Relaxed surfaces of UCu4Au (F-43m)

Miller indices refer to the conventional cell with roughly a = 7.1 Å. A slab's termination, or an adsorbate's site, needn't be the most stable one. Unless it was free, the lattice is the bulk crystal's, which may come from another functional.

A (111) slab (2 Au, 8 Cu and 2 U atoms, net moment 0.1 μB), relaxed in RPBE with the first 6 atoms held:
12
Lattice="5.1205 0 0 -2.5603 4.4345 0 0 0 22.1925" pbc="T T F"
Cu -1.268 2.224 10.314
Cu 1.268 2.224 10.314
Cu 0 4.42 10.314
Au 0 0 11.879
Cu 0 2.956 12.388
U 2.56 1.478 12.903
Au 0 2.956 7.896
Cu 2.56 1.478 8.157
U 0 0 8.685
Cu 0 1.466 14.48
Cu -1.291 3.702 14.48
Cu 1.291 3.702 14.48

A (111) slab (2 Au, 8 Cu and 2 U atoms), relaxed in RPBE with the first 6 atoms held:
12
Lattice="5.1205 0 0 -2.5603 4.4345 0 0 0 22.1925" pbc="T T F"
Cu 0 1.466 6.463
Cu -1.291 3.702 6.463
Cu 1.291 3.702 6.463
U 2.56 1.478 8.04
Cu 0 2.956 8.554
Au 0 0 9.064
Cu 2.56 0.003 10.604
Cu 1.283 2.216 10.604
Cu 3.837 2.216 10.604
U 0 0 12.239
Cu 2.56 1.478 12.772
Au 0 2.956 13.014

A (111) slab with H added as an adsorbate (2 Au, 8 Cu, 1 H and 2 U atoms, net moment 0.5 μB), relaxed in RPBE with the first 6 atoms held:
13
Lattice="5.1205 0 0 -2.5603 4.4345 0 0 0 22.1925" pbc="T T F"
Au 0 2.956 6.646
Cu 2.56 1.478 6.907
U 0 0 7.435
Cu -1.268 2.224 9.064
Cu 1.268 2.224 9.064
Cu 0 4.42 9.064
Au -2.555 4.432 10.53
Cu 0.014 2.948 11.121
U 2.55 1.484 11.663
Cu -0.034 1.467 13.223
Cu -1.292 3.702 13.186
Cu 1.273 3.73 13.223
H 3.491 0.941 13.755

A (111) slab with H added as an adsorbate (2 Au, 8 Cu, 1 H and 2 U atoms, net moment 0.2 μB), relaxed in RPBE with the first 6 atoms held:
13
Lattice="5.1205 0 0 -2.5603 4.4345 0 0 0 22.1925" pbc="T T F"
Cu 0 1.466 6.463
Cu -1.291 3.702 6.463
Cu 1.291 3.702 6.463
U 2.56 1.478 8.04
Cu 0 2.956 8.554
Au 0 0 9.064
Cu 2.554 0.002 10.621
Cu 1.279 2.211 10.621
Cu 3.828 2.21 10.558
U 2.543 4.425 12.25
Cu 2.517 1.453 12.745
Au 0.03 2.973 12.978
H 3.659 2.112 13.794

A (111) slab with CO added as an adsorbate (2 Au, 1 C, 8 Cu, 1 O and 2 U atoms, net moment 0.8 μB), relaxed in RPBE with the first 6 atoms held:
14
Lattice="5.1205 0 0 -2.5603 4.4345 0 0 0 22.1925" pbc="T T F"
Au 0 2.956 6.646
Cu 2.56 1.478 6.907
U 0 0 7.435
Cu -1.268 2.224 9.064
Cu 1.268 2.224 9.064
Cu 0 4.42 9.064
Au 5.119 0 10.5
Cu -0.001 2.956 11.108
U 2.559 1.478 11.739
Cu -0.002 1.463 13.177
Cu -1.297 3.704 13.177
Cu 1.292 3.704 13.178
C 2.553 1.479 14.15
O 2.554 1.478 15.335
